Relaxed structures from a DFT study of Co on Cu's site at the top of the slip by 1/2[1-10] on (110) in Cu (Fm-3m)

They can include metastable forms and reference structures, such as a clean host or a free molecule. Learned potentials proposed many of the starting structures, and made any amorphous part.

A guest at one site (CoCu135, net moment 1.9 μB), relaxed in r2SCAN with the slip held:
136
Lattice="5.0568 -7.1514 0 5.0568 7.1514 0 0 -1.7878 21.5596" pbc="T T T"
Cu 3.791 -5.364 0.714
Co 6.321 -5.364 0.715
Cu 1.264 -1.786 0.714
Cu 3.793 -1.788 0.715
Cu 6.321 -1.79 0.715
Cu 8.849 -1.788 0.715
Cu 3.794 1.788 0.714
Cu 6.321 1.788 0.714
Cu 5.056 -7.152 1.98
Cu 2.527 -3.575 1.979
Cu 5.056 -3.575 1.98
Cu 7.586 -3.575 1.98
Cu 2.53 -0.001 1.98
Cu 5.058 0 1.98
Cu 7.584 0 1.98
Cu 5.058 3.576 1.979
Cu 3.793 -5.363 3.244
Cu 6.321 -5.364 3.246
Cu 1.264 -1.789 3.246
Cu 3.793 -1.788 3.246
Cu 6.321 -1.787 3.246
Cu 8.849 -1.788 3.246
Cu 3.792 1.788 3.244
Cu 6.321 1.788 3.245
Cu 5.057 -7.152 4.507
Cu 2.529 -3.576 4.505
Cu 5.057 -3.576 4.507
Cu 7.585 -3.576 4.507
Cu 2.528 0 4.507
Cu 5.057 0 4.506
Cu 7.585 0 4.506
Cu 5.056 3.576 4.505
Cu 3.793 -5.364 5.774
Cu 6.321 -5.364 5.776
Cu 1.264 -1.788 5.774
Cu 3.793 -1.788 5.774
Cu 6.321 -1.788 5.774
Cu 8.849 -1.788 5.774
Cu 3.793 1.788 5.774
Cu 6.321 1.788 5.773
Cu 5.057 -7.151 7.021
Cu 2.528 -3.576 7.02
Cu 5.056 -3.576 7.02
Cu 7.585 -3.576 7.02
Cu 2.529 0 7.021
Cu 5.057 0 7.02
Cu 7.585 0 7.02
Cu 5.057 3.576 7.02
Cu 3.793 -5.364 8.33
Cu 6.321 -5.364 8.331
Cu 1.264 -1.788 8.33
Cu 3.793 -1.788 8.33
Cu 6.321 -1.788 8.33
Cu 8.849 -1.788 8.33
Cu 3.793 1.788 8.33
Cu 6.321 1.788 8.329
Cu 5.057 -7.151 9.485
Cu 2.529 -3.576 9.485
Cu 5.057 -3.576 9.485
Cu 7.585 -3.576 9.485
Cu 2.528 0 9.485
Cu 5.057 0 9.485
Cu 7.585 0 9.485
Cu 5.057 3.576 9.485
Cu 5.057 -5.364 10.976
Cu 2.528 -1.788 10.975
Cu 5.057 -1.788 10.975
Cu 7.585 -1.788 10.975
Cu 2.528 1.788 10.976
Cu 5.057 1.788 10.975
Cu 7.585 1.788 10.975
Cu 5.057 5.364 10.975
Cu 3.793 -3.576 12.131
Cu 6.321 -3.576 12.131
Cu 1.264 0 12.13
Cu 3.793 0 12.131
Cu 6.321 0 12.131
Cu 8.849 0 12.131
Cu 3.793 3.576 12.131
Cu 6.321 3.576 12.131
Cu 5.057 -5.363 13.44
Cu 2.528 -1.788 13.44
Cu 5.057 -1.788 13.44
Cu 7.585 -1.788 13.44
Cu 2.528 1.788 13.44
Cu 5.057 1.788 13.44
Cu 7.585 1.788 13.44
Cu 5.057 5.363 13.44
Cu 3.792 -3.576 14.686
Cu 6.321 -3.576 14.686
Cu 1.264 0 14.686
Cu 3.792 0 14.686
Cu 6.321 0 14.687
Cu 8.849 0 14.686
Cu 3.793 3.576 14.686
Cu 6.321 3.576 14.686
Cu 5.057 -5.364 15.955
Cu 2.529 -1.788 15.955
Cu 5.057 -1.788 15.955
Cu 7.585 -1.788 15.955
Cu 2.529 1.788 15.955
Cu 5.057 1.788 15.955
Cu 7.585 1.788 15.955
Cu 5.057 5.364 15.955
Cu 3.793 -3.576 17.215
Cu 6.321 -3.576 17.216
Cu 1.264 0 17.214
Cu 3.793 0 17.216
Cu 6.321 0 17.216
Cu 8.849 0 17.216
Cu 3.793 3.576 17.215
Cu 6.321 3.576 17.215
Cu 5.057 -5.363 18.479
Cu 2.529 -1.788 18.479
Cu 5.056 -1.788 18.481
Cu 7.586 -1.788 18.481
Cu 2.528 1.788 18.479
Cu 5.057 1.788 18.48
Cu 7.585 1.788 18.48
Cu 5.057 5.363 18.479
Cu 3.792 -3.576 19.744
Cu 6.321 -3.575 19.744
Cu 1.264 0 19.743
Cu 3.792 0 19.746
Cu 6.321 0 19.745
Cu 8.85 0 19.746
Cu 3.793 3.576 19.744
Cu 6.321 3.575 19.744
Cu 5.056 -5.363 21.009
Cu 2.529 -1.789 21.009
Cu 5.058 -1.788 21.009
Cu 7.584 -1.788 21.009
Cu 2.53 1.789 21.009
Cu 5.058 1.788 21.009
Cu 7.584 1.788 21.009
Cu 5.056 5.363 21.009

A guest at one site (CoCu135, net moment 1.9 μB), relaxed in r2SCAN with the slip held:
136
Lattice="5.0568 -7.1514 0 5.0568 7.1514 0 0 -1.7878 21.5596" pbc="T T T"
Cu 3.793 -5.363 0.714
Cu 6.321 -5.363 0.714
Cu 1.264 -1.788 0.713
Cu 3.792 -1.788 0.714
Cu 6.321 -1.788 0.714
Cu 8.849 -1.788 0.713
Cu 3.792 1.788 0.713
Cu 6.321 1.788 0.713
Cu 5.057 -7.152 1.975
Cu 2.528 -3.576 1.978
Cu 5.057 -3.576 1.978
Cu 7.585 -3.576 1.978
Cu 2.528 0 1.977
Cu 5.057 0 1.979
Cu 7.585 0 1.977
Cu 5.057 3.576 1.977
Cu 3.792 -5.364 3.242
Cu 6.321 -5.364 3.242
Cu 1.265 -1.788 3.242
Cu 3.793 -1.788 3.243
Cu 6.321 -1.788 3.243
Cu 8.849 -1.788 3.242
Cu 3.793 1.788 3.243
Cu 6.32 1.788 3.243
Cu 5.057 -7.151 4.498
Cu 2.528 -3.576 4.502
Cu 5.057 -3.576 4.503
Cu 7.585 -3.576 4.502
Cu 2.529 0 4.502
Cu 5.057 0 4.504
Cu 7.584 0 4.502
Cu 5.057 3.576 4.502
Cu 3.792 -5.363 5.768
Cu 6.321 -5.363 5.768
Cu 1.265 -1.788 5.768
Cu 3.792 -1.788 5.772
Cu 6.321 -1.788 5.772
Cu 8.849 -1.788 5.768
Cu 3.793 1.788 5.772
Cu 6.321 1.788 5.772
Cu 5.057 -7.151 7.012
Cu 2.528 -3.576 7.017
Cu 5.057 -3.577 7.017
Cu 7.585 -3.576 7.017
Cu 2.526 0 7.017
Cu 5.057 -0.001 7.017
Cu 7.587 0 7.017
Cu 5.057 3.577 7.016
Cu 3.79 -5.364 8.326
Cu 6.323 -5.364 8.326
Cu 1.266 -1.787 8.325
Cu 3.796 -1.792 8.326
Cu 6.318 -1.792 8.326
Cu 8.847 -1.787 8.325
Cu 3.796 1.791 8.326
Cu 6.318 1.791 8.326
Co 5.057 -7.152 9.489
Cu 2.528 -3.575 9.485
Cu 5.057 -3.583 9.485
Cu 7.586 -3.575 9.485
Cu 2.538 0 9.477
Cu 5.057 0 9.481
Cu 7.576 0 9.477
Cu 5.057 3.584 9.484
Cu 5.057 -5.357 10.994
Cu 2.521 -1.784 10.975
Cu 5.057 -1.788 10.971
Cu 7.592 -1.784 10.975
Cu 2.522 1.784 10.975
Cu 5.057 1.788 10.97
Cu 7.592 1.784 10.975
Cu 5.057 5.355 10.994
Cu 3.79 -3.569 12.135
Cu 6.324 -3.569 12.135
Cu 1.262 0 12.141
Cu 3.791 0 12.13
Cu 6.322 0 12.13
Cu 8.851 0 12.141
Cu 3.79 3.568 12.135
Cu 6.324 3.568 12.135
Cu 5.057 -5.359 13.45
Cu 2.527 -1.787 13.443
Cu 5.057 -1.785 13.44
Cu 7.587 -1.787 13.443
Cu 2.527 1.787 13.443
Cu 5.057 1.785 13.439
Cu 7.587 1.787 13.443
Cu 5.057 5.359 13.451
Cu 3.793 -3.574 14.689
Cu 6.321 -3.574 14.689
Cu 1.263 0 14.693
Cu 3.792 0 14.687
Cu 6.322 0 14.687
Cu 8.851 0 14.693
Cu 3.792 3.574 14.689
Cu 6.321 3.574 14.689
Cu 5.057 -5.363 15.961
Cu 2.528 -1.788 15.958
Cu 5.057 -1.787 15.957
Cu 7.586 -1.788 15.958
Cu 2.528 1.788 15.957
Cu 5.057 1.787 15.956
Cu 7.586 1.788 15.957
Cu 5.057 5.363 15.961
Cu 3.793 -3.575 17.217
Cu 6.321 -3.575 17.217
Cu 1.265 0 17.219
Cu 3.792 0 17.216
Cu 6.322 0 17.216
Cu 8.849 0 17.219
Cu 3.793 3.575 17.217
Cu 6.321 3.575 17.217
Cu 5.057 -5.363 18.483
Cu 2.528 -1.788 18.482
Cu 5.057 -1.787 18.483
Cu 7.586 -1.788 18.482
Cu 2.528 1.788 18.482
Cu 5.057 1.787 18.482
Cu 7.585 1.788 18.482
Cu 5.057 5.363 18.482
Cu 3.793 -3.575 19.746
Cu 6.321 -3.575 19.746
Cu 1.264 0 19.747
Cu 3.792 0 19.745
Cu 6.321 0 19.745
Cu 8.85 0 19.747
Cu 3.793 3.575 19.746
Cu 6.321 3.575 19.746
Cu 5.057 -5.363 21.01
Cu 2.528 -1.788 21.009
Cu 5.057 -1.787 21.011
Cu 7.585 -1.788 21.009
Cu 2.528 1.788 21.009
Cu 5.057 1.787 21.009
Cu 7.585 1.788 21.009
Cu 5.057 5.363 21.008

A guest at one site (CoCu135, net moment 1.9 μB), relaxed in r2SCAN with the slip held:
136
Lattice="5.0568 -7.1514 0 5.0568 7.1514 0 0 -1.7878 21.5596" pbc="T T T"
Cu 3.793 -5.363 0.714
Cu 6.321 -5.364 0.713
Cu 1.264 -1.788 0.714
Cu 3.792 -1.788 0.714
Cu 6.321 -1.788 0.714
Cu 8.85 -1.788 0.714
Cu 3.793 1.788 0.714
Cu 6.321 1.788 0.715
Cu 5.057 -7.151 1.977
Cu 2.528 -3.576 1.978
Cu 5.057 -3.576 1.977
Cu 7.585 -3.576 1.977
Cu 2.529 0 1.977
Cu 5.057 0 1.978
Cu 7.585 0 1.978
Cu 5.057 3.575 1.978
Cu 3.793 -5.364 3.244
Cu 6.321 -5.363 3.241
Cu 1.264 -1.788 3.242
Cu 3.792 -1.788 3.243
Cu 6.321 -1.788 3.243
Cu 8.85 -1.788 3.243
Cu 3.792 1.788 3.244
Cu 6.321 1.788 3.244
Cu 5.057 -7.151 4.502
Cu 2.528 -3.576 4.503
Cu 5.057 -3.576 4.501
Cu 7.585 -3.576 4.501
Cu 2.528 0 4.502
Cu 5.056 0.001 4.503
Cu 7.586 0.001 4.503
Cu 5.057 3.575 4.503
Cu 3.794 -5.364 5.775
Cu 6.321 -5.363 5.772
Cu 1.264 -1.789 5.77
Cu 3.792 -1.788 5.771
Cu 6.321 -1.786 5.771
Cu 8.85 -1.788 5.771
Cu 3.791 1.788 5.775
Cu 6.321 1.787 5.773
Cu 5.056 -7.153 7.017
Cu 2.527 -3.576 7.018
Cu 5.056 -3.573 7.017
Cu 7.586 -3.573 7.017
Cu 2.529 -0.002 7.017
Cu 5.058 -0.001 7.018
Cu 7.584 -0.001 7.018
Cu 5.058 3.576 7.018
Cu 3.792 -5.364 8.33
Co 6.321 -5.363 8.322
Cu 1.264 -1.786 8.328
Cu 3.793 -1.788 8.327
Cu 6.321 -1.79 8.329
Cu 8.849 -1.788 8.327
Cu 3.793 1.788 8.33
Cu 6.321 1.788 8.328
Cu 5.052 -7.154 9.486
Cu 2.526 -3.575 9.484
Cu 5.052 -3.573 9.486
Cu 7.59 -3.573 9.486
Cu 2.533 -0.003 9.486
Cu 5.059 0 9.485
Cu 7.583 0 9.485
Cu 5.059 3.576 9.484
Cu 5.058 -5.364 10.977
Cu 2.53 -1.791 10.978
Cu 5.055 -1.785 10.978
Cu 7.587 -1.785 10.978
Cu 2.527 1.788 10.977
Cu 5.055 1.788 10.976
Cu 7.587 1.788 10.976
Cu 5.055 5.36 10.978
Cu 3.793 -3.576 12.134
Cu 6.321 -3.574 12.134
Cu 1.264 -0.001 12.134
Cu 3.792 0 12.134
Cu 6.321 0.001 12.132
Cu 8.85 0 12.134
Cu 3.792 3.575 12.134
Cu 6.321 3.575 12.132
Cu 5.058 -5.364 13.442
Cu 2.528 -1.788 13.442
Cu 5.058 -1.788 13.443
Cu 7.584 -1.788 13.443
Cu 2.527 1.788 13.442
Cu 5.056 1.788 13.441
Cu 7.586 1.788 13.441
Cu 5.057 5.364 13.442
Cu 3.793 -3.576 14.687
Cu 6.321 -3.576 14.689
Cu 1.264 0 14.689
Cu 3.792 0 14.687
Cu 6.321 0.001 14.688
Cu 8.849 0 14.687
Cu 3.792 3.576 14.687
Cu 6.321 3.575 14.688
Cu 5.056 -5.364 15.957
Cu 2.529 -1.788 15.956
Cu 5.057 -1.787 15.957
Cu 7.585 -1.787 15.957
Cu 2.529 1.788 15.957
Cu 5.057 1.788 15.956
Cu 7.585 1.788 15.956
Cu 5.057 5.363 15.956
Cu 3.793 -3.575 17.217
Cu 6.321 -3.576 17.216
Cu 1.264 0 17.216
Cu 3.792 0 17.217
Cu 6.321 0 17.217
Cu 8.849 0 17.217
Cu 3.793 3.576 17.217
Cu 6.321 3.576 17.216
Cu 5.057 -5.364 18.482
Cu 2.528 -1.788 18.481
Cu 5.057 -1.788 18.482
Cu 7.585 -1.788 18.482
Cu 2.528 1.788 18.482
Cu 5.057 1.788 18.481
Cu 7.585 1.788 18.481
Cu 5.057 5.364 18.481
Cu 3.792 -3.576 19.746
Cu 6.321 -3.576 19.746
Cu 1.264 0 19.745
Cu 3.792 0 19.745
Cu 6.321 0 19.747
Cu 8.849 0 19.745
Cu 3.793 3.576 19.746
Cu 6.321 3.576 19.745
Cu 5.057 -5.363 21.01
Cu 2.528 -1.788 21.009
Cu 5.057 -1.788 21.01
Cu 7.585 -1.788 21.01
Cu 2.528 1.788 21.01
Cu 5.057 1.788 21.009
Cu 7.585 1.788 21.009
Cu 5.057 5.363 21.009

A guest at one site (CoCu135, net moment 1.9 μB), relaxed in r2SCAN with the slip held:
136
Lattice="5.0568 -7.1514 0 5.0568 7.1514 0 0 -1.7878 21.5596" pbc="T T T"
Cu 3.792 -5.364 0.713
Cu 6.321 -5.364 0.713
Cu 1.264 -1.788 0.714
Cu 3.793 -1.788 0.714
Cu 6.321 -1.788 0.714
Cu 8.849 -1.788 0.714
Cu 3.793 1.788 0.714
Cu 6.321 1.788 0.714
Cu 5.057 -7.151 1.976
Cu 2.528 -3.576 1.978
Cu 5.057 -3.576 1.978
Cu 7.585 -3.576 1.978
Cu 2.529 0 1.978
Cu 5.057 0 1.979
Cu 7.585 0 1.978
Cu 5.057 3.576 1.978
Cu 3.793 -5.363 3.241
Cu 6.321 -5.363 3.241
Cu 1.264 -1.788 3.242
Cu 3.792 -1.788 3.243
Cu 6.321 -1.788 3.243
Cu 8.849 -1.788 3.242
Cu 3.793 1.788 3.243
Cu 6.321 1.788 3.243
Cu 5.057 -7.151 4.501
Cu 2.528 -3.576 4.503
Cu 5.057 -3.575 4.503
Cu 7.585 -3.576 4.503
Cu 2.528 0 4.505
Cu 5.057 0 4.504
Cu 7.586 0 4.505
Cu 5.057 3.575 4.503
Cu 3.791 -5.363 5.772
Cu 6.322 -5.363 5.772
Cu 1.265 -1.789 5.772
Cu 3.794 -1.788 5.773
Cu 6.32 -1.788 5.773
Cu 8.848 -1.789 5.772
Cu 3.794 1.788 5.773
Cu 6.32 1.788 5.773
Co 5.057 -7.151 7.022
Cu 2.528 -3.576 7.02
Cu 5.057 -3.578 7.02
Cu 7.585 -3.576 7.02
Cu 2.53 0 7.02
Cu 5.057 0 7.02
Cu 7.584 0 7.02
Cu 5.057 3.578 7.019
Cu 3.792 -5.363 8.33
Cu 6.322 -5.363 8.33
Cu 1.265 -1.788 8.33
Cu 3.793 -1.788 8.33
Cu 6.32 -1.788 8.33
Cu 8.848 -1.788 8.33
Cu 3.793 1.788 8.33
Cu 6.32 1.788 8.33
Cu 5.057 -7.152 9.491
Cu 2.529 -3.576 9.487
Cu 5.057 -3.575 9.486
Cu 7.585 -3.576 9.487
Cu 2.529 0 9.485
Cu 5.057 0 9.486
Cu 7.585 0 9.485
Cu 5.057 3.575 9.486
Cu 5.057 -5.362 10.978
Cu 2.528 -1.788 10.977
Cu 5.057 -1.788 10.976
Cu 7.585 -1.788 10.977
Cu 2.528 1.788 10.977
Cu 5.057 1.788 10.976
Cu 7.585 1.788 10.977
Cu 5.057 5.362 10.978
Cu 3.793 -3.576 12.132
Cu 6.32 -3.576 12.132
Cu 1.264 0 12.133
Cu 3.792 0 12.131
Cu 6.321 0 12.131
Cu 8.85 0 12.133
Cu 3.793 3.576 12.132
Cu 6.321 3.576 12.132
Cu 5.057 -5.364 13.442
Cu 2.528 -1.788 13.441
Cu 5.057 -1.788 13.442
Cu 7.585 -1.788 13.441
Cu 2.528 1.788 13.441
Cu 5.057 1.787 13.441
Cu 7.585 1.788 13.441
Cu 5.057 5.364 13.442
Cu 3.793 -3.576 14.687
Cu 6.321 -3.576 14.687
Cu 1.265 0 14.688
Cu 3.793 0 14.687
Cu 6.321 0 14.687
Cu 8.849 0 14.688
Cu 3.792 3.576 14.687
Cu 6.321 3.576 14.687
Cu 5.057 -5.364 15.956
Cu 2.528 -1.788 15.956
Cu 5.057 -1.788 15.956
Cu 7.585 -1.788 15.956
Cu 2.528 1.788 15.956
Cu 5.057 1.788 15.956
Cu 7.585 1.788 15.956
Cu 5.057 5.364 15.955
Cu 3.793 -3.576 17.216
Cu 6.321 -3.576 17.216
Cu 1.264 0 17.217
Cu 3.793 0 17.216
Cu 6.321 0 17.216
Cu 8.849 0 17.217
Cu 3.793 3.576 17.216
Cu 6.321 3.576 17.216
Cu 5.057 -5.364 18.481
Cu 2.528 -1.788 18.481
Cu 5.057 -1.788 18.482
Cu 7.585 -1.788 18.481
Cu 2.529 1.788 18.481
Cu 5.057 1.788 18.481
Cu 7.585 1.788 18.481
Cu 5.057 5.364 18.48
Cu 3.792 -3.576 19.745
Cu 6.321 -3.576 19.745
Cu 1.264 0 19.745
Cu 3.793 0 19.745
Cu 6.321 0 19.745
Cu 8.849 0 19.745
Cu 3.793 3.576 19.745
Cu 6.321 3.576 19.745
Cu 5.057 -5.364 21.009
Cu 2.528 -1.788 21.009
Cu 5.057 -1.788 21.01
Cu 7.585 -1.788 21.009
Cu 2.528 1.788 21.009
Cu 5.057 1.788 21.009
Cu 7.585 1.788 21.009
Cu 5.057 5.364 21.008

A guest at one site (CoCu135, net moment 1.9 μB), relaxed in r2SCAN with the slip held:
136
Lattice="5.0568 -7.1514 0 5.0568 7.1514 0 0 -1.7878 21.5596" pbc="T T T"
Cu 3.791 -5.364 0.716
Cu 6.322 -5.364 0.716
Cu 1.263 -1.787 0.715
Cu 3.791 -1.787 0.716
Cu 6.322 -1.787 0.716
Cu 8.851 -1.787 0.715
Cu 3.794 1.788 0.715
Cu 6.32 1.788 0.715
Cu 5.057 -7.152 1.981
Cu 2.529 -3.576 1.979
Cu 5.057 -3.576 1.981
Cu 7.584 -3.576 1.979
Cu 2.529 0 1.981
Cu 5.057 0.001 1.981
Cu 7.585 0 1.981
Cu 5.057 3.576 1.98
Cu 3.793 -5.364 3.246
Cu 6.321 -5.364 3.246
Cu 1.264 -1.788 3.245
Cu 3.792 -1.788 3.246
Cu 6.321 -1.788 3.246
Cu 8.849 -1.788 3.245
Cu 3.793 1.788 3.245
Cu 6.321 1.788 3.245
Cu 5.057 -7.151 4.505
Cu 2.528 -3.576 4.505
Cu 5.057 -3.576 4.507
Cu 7.585 -3.576 4.505
Cu 2.529 0 4.506
Cu 5.057 0 4.506
Cu 7.585 0 4.506
Cu 5.057 3.576 4.505
Cu 3.792 -5.363 5.774
Cu 6.321 -5.363 5.774
Cu 1.264 -1.788 5.774
Cu 3.792 -1.788 5.774
Cu 6.321 -1.788 5.774
Cu 8.85 -1.788 5.774
Cu 3.793 1.788 5.774
Cu 6.321 1.788 5.774
Cu 5.057 -7.151 7.02
Cu 2.528 -3.576 7.02
Cu 5.057 -3.576 7.021
Cu 7.585 -3.576 7.02
Cu 2.529 0 7.02
Cu 5.057 0 7.02
Cu 7.585 0 7.02
Cu 5.057 3.576 7.02
Cu 3.793 -5.364 8.33
Cu 6.321 -5.364 8.33
Cu 1.264 -1.788 8.33
Cu 3.793 -1.788 8.33
Cu 6.321 -1.788 8.33
Cu 8.849 -1.788 8.33
Cu 3.793 1.788 8.33
Cu 6.321 1.788 8.33
Cu 5.057 -7.151 9.485
Cu 2.528 -3.576 9.485
Cu 5.057 -3.576 9.486
Cu 7.585 -3.576 9.485
Cu 2.528 0 9.485
Cu 5.057 0 9.485
Cu 7.585 0 9.485
Cu 5.057 3.576 9.485
Cu 5.057 -5.363 10.975
Cu 2.528 -1.788 10.975
Cu 5.057 -1.788 10.975
Cu 7.585 -1.788 10.975
Cu 2.528 1.788 10.975
Cu 5.057 1.788 10.976
Cu 7.585 1.788 10.975
Cu 5.057 5.363 10.975
Cu 3.793 -3.576 12.131
Cu 6.321 -3.576 12.131
Cu 1.264 0 12.13
Cu 3.792 0 12.13
Cu 6.321 0 12.13
Cu 8.849 0 12.13
Cu 3.793 3.576 12.13
Cu 6.321 3.576 12.13
Cu 5.057 -5.364 13.439
Cu 2.528 -1.788 13.44
Cu 5.057 -1.788 13.44
Cu 7.585 -1.788 13.44
Cu 2.528 1.788 13.44
Cu 5.057 1.788 13.44
Cu 7.585 1.788 13.44
Cu 5.057 5.364 13.44
Cu 3.792 -3.576 14.686
Cu 6.321 -3.576 14.686
Cu 1.264 0 14.686
Cu 3.793 0 14.686
Cu 6.321 0 14.686
Cu 8.849 0 14.686
Cu 3.793 3.576 14.686
Cu 6.321 3.576 14.686
Cu 5.057 -5.364 15.953
Cu 2.528 -1.788 15.954
Cu 5.057 -1.788 15.955
Cu 7.585 -1.788 15.954
Cu 2.528 1.788 15.955
Cu 5.057 1.788 15.956
Cu 7.585 1.788 15.955
Cu 5.057 5.364 15.954
Cu 3.793 -3.576 17.214
Cu 6.321 -3.576 17.214
Cu 1.264 0 17.214
Cu 3.792 0 17.215
Cu 6.321 0 17.215
Cu 8.849 0 17.214
Cu 3.793 3.576 17.215
Cu 6.321 3.576 17.215
Cu 5.057 -5.363 18.479
Cu 2.528 -1.788 18.48
Cu 5.057 -1.787 18.48
Cu 7.585 -1.788 18.48
Cu 2.528 1.788 18.481
Cu 5.057 1.788 18.48
Cu 7.586 1.788 18.481
Cu 5.057 5.363 18.479
Cu 3.791 -3.575 19.744
Cu 6.322 -3.575 19.744
Cu 1.265 -0.001 19.744
Cu 3.794 -0.001 19.745
Cu 6.32 -0.001 19.745
Cu 8.848 -0.001 19.744
Cu 3.794 3.576 19.745
Cu 6.32 3.576 19.745
Co 5.057 -5.364 21.01
Cu 2.528 -1.788 21.01
Cu 5.057 -1.79 21.01
Cu 7.585 -1.788 21.01
Cu 2.53 1.788 21.01
Cu 5.057 1.788 21.01
Cu 7.583 1.788 21.01
Cu 5.057 5.366 21.01
